Relaxed crystal structures

TiAuB (P-3m1), relaxed in r2SCAN:
{"group": "P-3m1", "cell": {"a": 3.035, "c": 9.804}, "sites": [["Ti", "2c", 0, 0, 0.1582], ["B", "2d", "1/3", "2/3", -0.0022], ["Au", "2d", "1/3", "2/3", 0.3775]]}

Ti2Au2BN (P-3m1), relaxed in r2SCAN:
{"group": "P-3m1", "cell": {"a": 3.031, "c": 19.049}, "sites": [["B", "2d", "1/3", "2/3", -0.0008], ["Ti", "2c", 0, 0, 0.0847], ["N", "2d", "1/3", "2/3", 0.1519], ["Ti", "2d", "2/3", "1/3", 0.2063], ["Au", "2c", 0, 0, 0.3184], ["Au", "2d", "1/3", "2/3", 0.4399]]}

Ti2PtAuBN (P-3m1), relaxed in r2SCAN:
{"group": "P-3m1", "cell": {"a": 2.979, "c": 19.089}, "sites": [["B", "2d", "1/3", "2/3", -0.001], ["Ti", "2c", 0, 0, 0.0856], ["N", "2d", "1/3", "2/3", 0.1525], ["Ti", "2d", "2/3", "1/3", 0.2099], ["Pt", "2c", 0, 0, 0.316], ["Au", "2d", "1/3", "2/3", 0.4393]]}

AgTi12B6O6N6 (P-62m), relaxed in r2SCAN:
{"group": "P-62m", "cell": {"a": 5.183, "c": 13.881}, "sites": [["B", "1a", 0, 0, 0], ["B", "2c", "1/3", "2/3", 0], ["B", "3f", 0.6667, 0, 0], ["Ti", "6i", 0.3336, 0, 0.1177], ["N", "2e", 0, 0, 0.2089], ["N", "4h", "1/3", "2/3", 0.209], ["Ti", "6i", 0.6638, 0, 0.2931], ["O", "6i", 0.33, 0, 0.3651], ["Ag", "1b", 0, 0, 0.5]]}

NaTi12B6O6N6 (P-62m), relaxed in r2SCAN:
{"group": "P-62m", "cell": {"a": 5.176, "c": 13.807}, "sites": [["B", "1a", 0, 0, 0], ["B", "2c", "1/3", "2/3", 0], ["B", "3f", 0.6667, 0, 0], ["Ti", "6i", 0.3336, 0, 0.1185], ["N", "2e", 0, 0, 0.2102], ["N", "4h", "1/3", "2/3", 0.2103], ["Ti", "6i", 0.6633, 0, 0.2949], ["O", "6i", 0.3281, 0, 0.3678], ["Na", "1b", 0, 0, 0.5]]}

NaTi12B6N6S6 (P-62m), relaxed in r2SCAN:
{"group": "P-62m", "cell": {"a": 5.365, "c": 15.503}, "sites": [["B", "1a", 0, 0, 0], ["B", "2c", "1/3", "2/3", 0], ["B", "3f", 0.6667, 0, 0], ["Ti", "6i", 0.3334, 0, 0.1039], ["N", "2e", 0, 0, 0.1836], ["N", "4h", "1/3", "2/3", 0.1837], ["Ti", "6i", 0.6668, 0, 0.2541], ["S", "6i", 0.3347, 0, 0.3559], ["Na", "1b", 0, 0, 0.5]]}

Ti2PtBN (R-3m), relaxed in r2SCAN:
{"group": "R-3m", "cell": {"a": 2.981, "c": 43.349}, "sites": [["B", "6c", 0, 0, 0.3338], ["Ti", "6c", 0, 0, 0.0377], ["N", "6c", 0, 0, 0.7338], ["Ti", "6c", 0, 0, 0.4258], ["Pt", "6c", 0, 0, 0.1393]]}

Ti3PtAu2BN2 (P-3m1), relaxed in r2SCAN:
{"group": "P-3m1", "cell": {"a": 2.959, "c": 28.945}, "sites": [["B", "2d", "1/3", "2/3", -0.0016], ["Ti", "2c", 0, 0, 0.0564], ["N", "2d", "1/3", "2/3", 0.1007], ["Ti", "2d", "2/3", "1/3", 0.1434], ["N", "2c", 0, 0, 0.1855], ["Ti", "2d", "1/3", "2/3", 0.226], ["Pt", "2d", "2/3", "1/3", 0.297], ["Au", "2c", 0, 0, 0.3788], ["Au", "2d", "1/3", "2/3", 0.4596]]}

Ti3Pd2AuBN2 (P-3m1), relaxed in r2SCAN:
{"group": "P-3m1", "cell": {"a": 2.948, "c": 28.533}, "sites": [["B", "2d", "1/3", "2/3", -0.0016], ["Ti", "2c", 0, 0, 0.0573], ["N", "2d", "1/3", "2/3", 0.1024], ["Ti", "2d", "2/3", "1/3", 0.1459], ["N", "2c", 0, 0, 0.1886], ["Ti", "2d", "1/3", "2/3", 0.23], ["Pd", "2d", "2/3", "1/3", 0.3026], ["Pd", "2c", 0, 0, 0.381], ["Au", "2d", "1/3", "2/3", 0.459]]}

Ti3Pd2AuBN2 (P2/m), relaxed in r2SCAN:
{"group": "P2/m", "cell": {"a": 5.099, "b": 2.951, "c": 28.551, "beta": 89.78}, "sites": [["B", "2m", 0.3333, 0, -0.0016], ["B", "2n", 0.8333, 0.5, -0.0016], ["Ti", "2m", -0.001, 0, 0.0573], ["Ti", "2n", 0.4989, 0.5, 0.0573], ["N", "2m", 0.331, 0, 0.1023], ["N", "2n", 0.831, 0.5, 0.1023], ["Ti", "2m", 0.6632, 0, 0.1458], ["Ti", "2n", 0.1636, 0.5, 0.1458], ["N", "2m", -0.0039, 0, 0.1885], ["N", "2n", 0.4956, 0.5, 0.1885], ["Ti", "2m", 0.3282, 0, 0.2298], ["Ti", "2n", 0.8281, 0.5, 0.2296], ["Pd", "2m", 0.6621, 0, 0.3022], ["Pd", "2n", 0.1569, 0.5, 0.3023], ["Pd", "2m", -0.0063, 0, 0.382], ["Au", "2n", 0.4879, 0.5, 0.3824], ["Pd", "2m", 0.3303, 0, 0.4609], ["Au", "2n", 0.8307, 0.5, 0.4606]]}

Ti3Pd2AuBN2 (P3m1), relaxed in r2SCAN:
{"group": "P3m1", "cell": {"a": 2.957, "c": 28.365}, "sites": [["Ti", "1a", 0, 0, 0], ["B", "1b", "1/3", "2/3", 0.0548], ["B", "1c", "2/3", "1/3", 0.0568], ["Ti", "1a", 0, 0, 0.1138], ["N", "1b", "1/3", "2/3", 0.159], ["Ti", "1c", "2/3", "1/3", 0.2016], ["N", "1a", 0, 0, 0.2447], ["Ti", "1b", "1/3", "2/3", 0.288], ["N", "1c", "2/3", "1/3", 0.332], ["Ti", "1a", 0, 0, 0.376], ["N", "1b", "1/3", "2/3", 0.4192], ["Ti", "1c", "2/3", "1/3", 0.4602], ["Pd", "1a", 0, 0, 0.5327], ["Pd", "1b", "1/3", "2/3", 0.6112], ["Au", "1c", "2/3", "1/3", 0.6893], ["Au", "1a", 0, 0, 0.7708], ["Pd", "1b", "1/3", "2/3", 0.849], ["Pd", "1c", "2/3", "1/3", 0.9276]]}
